Relaxed surfaces of GdCd2Sn (P4/mmm)

Miller indices refer to the conventional cell with roughly a = 4.5 Å, c = 4.9 Å. A slab's termination, or an adsorbate's site, needn't be the most stable one. Unless it was free, the lattice is the bulk crystal's, which may come from another functional.

A (111) slab with CO2H added as an adsorbate (1 C, 16 Cd, 8 Gd, 1 H, 2 O and 8 Sn atoms, net moment 0.3 μB), relaxed in RPBE with the first 16 atoms held:
36
Lattice="6.7511 0 0 0.594 11.3315 0 0 0 23.4989" pbc="T T F"
Cd 6.508 1.716 6.349
Cd 3.43 7.381 6.349
Sn 1.417 4.422 6.351
Cd 4.992 4.503 6.367
Sn 5.089 10.087 6.351
Cd 1.914 10.169 6.367
Gd 3.126 1.682 6.639
Gd 6.799 7.348 6.639
Gd 3.127 5.366 8.986
Gd 6.799 11.032 8.986
Cd 1.243 2.552 9.199
Sn 4.698 2.55 9.2
Cd 6.49 5.331 9.21
Sn 1.62 8.216 9.2
Cd 4.916 8.218 9.199
Cd 3.412 10.997 9.21
Cd 6.422 9.036 11.745
Cd 4.257 0.508 11.783
Cd 2.75 3.318 11.824
Cd 1.28 6.132 11.778
Sn 4.547 6.141 11.786
Sn 0.822 0.453 11.914
Gd 6.133 3.347 11.983
Gd 3.055 8.997 12.011
Gd 6.161 7.005 14.325
Cd 5.71 1.413 14.53
Sn 4.869 9.933 14.523
Cd 4.276 4.222 14.611
Sn 1.125 4.316 14.553
Cd 1.238 9.728 14.571
Gd 2.368 1.284 14.651
Cd 2.805 6.972 14.658
C 0.935 0.432 16.536
O 1.967 1.034 16.934
H 6.68 10.897 17.05
O 0.692 11.321 17.5

A (111) slab with CO2H added as an adsorbate (1 C, 16 Cd, 8 Gd, 1 H, 2 O and 8 Sn atoms, net moment 0.4 μB), relaxed in RPBE with the first 16 atoms held:
36
Lattice="6.7511 0 0 0.594 11.3315 0 0 0 23.4989" pbc="T T F"
Cd 6.508 1.716 6.349
Cd 3.43 7.381 6.349
Sn 1.417 4.422 6.351
Cd 4.992 4.503 6.367
Sn 5.089 10.087 6.351
Cd 1.914 10.169 6.367
Gd 3.126 1.682 6.639
Gd 6.799 7.348 6.639
Gd 3.127 5.366 8.986
Gd 6.799 11.032 8.986
Cd 1.243 2.552 9.199
Sn 4.698 2.55 9.2
Cd 6.49 5.331 9.21
Sn 1.62 8.216 9.2
Cd 4.916 8.218 9.199
Cd 3.412 10.997 9.21
Cd 6.407 9.036 11.734
Cd 4.239 0.503 11.782
Cd 2.748 3.304 11.845
Cd 1.28 6.128 11.778
Sn 4.549 6.145 11.771
Sn 0.867 0.475 11.944
Gd 6.133 3.346 11.973
Gd 3.05 8.992 12.009
Gd 6.133 6.991 14.324
Cd 5.709 1.37 14.465
Cd 1.167 9.688 14.519
Sn 4.852 9.932 14.544
Cd 4.29 4.245 14.569
Sn 1.106 4.317 14.558
Cd 2.779 6.969 14.662
Gd 2.435 1.333 14.784
O 1.177 0.557 16.699
O 3.04 1.732 17.099
C 2.017 1.096 17.506
H 1.835 1.001 18.596

A (111) slab (16 Cd, 8 Gd and 8 Sn atoms), relaxed in RPBE with the first 16 atoms held:
32
Lattice="6.7511 0 0 0.594 11.3315 0 0 0 23.4989" pbc="T T F"
Cd 6.508 1.716 6.349
Cd 3.43 7.381 6.349
Sn 1.417 4.422 6.351
Cd 4.992 4.503 6.367
Sn 5.089 10.087 6.351
Cd 1.914 10.169 6.367
Gd 3.126 1.682 6.639
Gd 6.799 7.348 6.639
Gd 3.127 5.366 8.986
Gd 6.799 11.032 8.986
Cd 1.243 2.552 9.199
Sn 4.698 2.55 9.2
Cd 6.49 5.331 9.21
Sn 1.62 8.216 9.2
Cd 4.916 8.218 9.199
Cd 3.412 10.997 9.21
Sn 0.868 0.482 11.799
Cd 4.319 0.472 11.8
Cd 2.738 3.358 11.799
Cd 1.236 6.136 11.791
Sn 4.531 6.139 11.789
Cd 6.407 9.031 11.798
Gd 6.098 3.323 12.023
Gd 3.021 8.989 12.02
Gd 2.441 1.321 14.373
Gd 6.106 6.981 14.351
Sn 1.071 4.249 14.642
Cd 4.238 4.167 14.649
Cd 1.157 9.837 14.627
Cd 5.806 1.288 14.67
Cd 2.729 6.961 14.662
Sn 4.743 9.904 14.651
